Relaxed point defects in In2AsP (P-4m2)

Each is one defect in a periodic cell, named by the atoms that it adds and removes. Nearby atoms may have rearranged, and its site needn't be the most stable one. Unless it was free, the lattice is the bulk crystal's, which may come from another functional.

One interstitial H atom (As12HIn24P12, charge +1), loosely relaxed in HSE06:
49
Lattice="-4.2312 -8.4625 -5.9804 4.2312 -8.4625 5.9804 -8.4625 4.2312 5.9804" pbc="T T T"
P -6.364 -6.342 -2.991
H -2.185 -7.107 -2.239
In -2.132 -12.758 -1.568
In -6.365 -8.476 -1.585
In -6.35 -4.23 -1.547
In -2.112 -4.096 -1.502
In -2.109 -9.035 -1.177
As -4.226 -12.694 0
As -4.298 -8.48 0.042
As -8.467 -4.239 -0.005
As -4.237 -4.23 -0.002
In -0.097 -14.772 1.462
In -8.415 -6.354 1.521
In -4.195 -6.329 1.548
In -0.028 -6.32 1.547
In -8.378 -2.105 1.481
In -4.237 -2.115 1.535
In -0.043 -2.108 1.531
In -4.264 -10.614 1.584
In 0.015 -10.592 1.585
P -10.59 -1.798 2.787
P -10.577 -6.432 2.925
P -6.372 -10.59 3.008
P -2.122 -10.578 2.992
P -6.323 -6.366 2.977
P -2.109 -6.345 3.005
P -6.338 -2.115 3
P -2.128 -2.133 2.988
In -6.357 -12.704 4.441
In -6.342 -8.471 4.434
In -2.106 -8.466 4.434
In 2.105 -8.433 4.441
In -6.314 -4.253 4.399
In -6.337 0.009 4.431
In -2.113 -4.232 4.45
As -8.479 -8.417 5.944
As -0.002 -8.462 5.983
As 4.224 -8.46 5.979
As -4.222 -8.441 5.962
As -8.39 -4.235 6.015
As -4.232 -4.232 5.975
As -8.448 0.009 5.976
As -4.222 -0.003 5.97
In -4.216 -6.339 7.514
In -0.015 -6.348 7.516
In -4.228 -2.117 7.504
P -6.353 -2.134 8.934
P -6.326 -6.288 8.965
P -2.117 -6.345 8.973

One interstitial H atom (As12HIn24P12, atomic moments summing to 0.5 μB), relaxed in HSE06:
49
Lattice="-4.2312 -8.4625 -5.9804 4.2312 -8.4625 5.9804 -8.4625 4.2312 5.9804" pbc="T T T"
As -4.248 -8.471 -5.938
P -6.342 -6.358 -2.975
H -2.117 -7.084 -2.479
In -2.149 -12.763 -1.571
In -6.336 -8.483 -1.534
In -6.351 -4.244 -1.526
In -2.105 -4.094 -1.495
In -2.152 -8.779 -1.383
As 0.013 -8.518 0.042
As -8.47 -4.24 0.02
As -4.23 -4.248 0.016
As -4.282 -8.529 0.091
In -8.372 -2.053 1.445
In -0.074 -14.743 1.459
In -0.002 -6.371 1.524
In -4.267 -10.63 1.618
In 0.027 -10.608 1.588
In -8.453 -6.368 1.55
In -4.213 -6.367 1.558
In -4.232 -2.134 1.56
In -0.014 -2.137 1.561
P -10.566 -1.618 2.672
P -6.387 -10.615 3.041
P -2.109 -10.598 3.007
P -10.585 -6.469 2.967
P -6.341 -6.356 2.987
P -2.092 -6.333 2.981
P -6.351 -2.128 3.002
P -2.117 -2.133 3.006
In -6.354 -8.471 4.435
In -2.079 -8.451 4.401
In -6.366 -4.256 4.443
In -6.347 -0.005 4.435
In -6.376 -12.722 4.477
In 2.115 -8.44 4.454
In -2.114 -4.242 4.46
As -8.501 -8.412 5.922
As -4.192 -8.408 5.913
As 0.001 -8.477 5.999
As -4.239 -4.234 5.978
As 0 -4.247 6.002
As -8.452 -0.01 5.987
As -4.229 -0.01 5.977
In -0.001 -6.362 7.538
In -4.223 -6.345 7.523
In -4.235 -2.125 7.524
P -2.117 -6.353 8.983
P -6.32 -6.285 8.987
P -6.358 -2.156 8.952
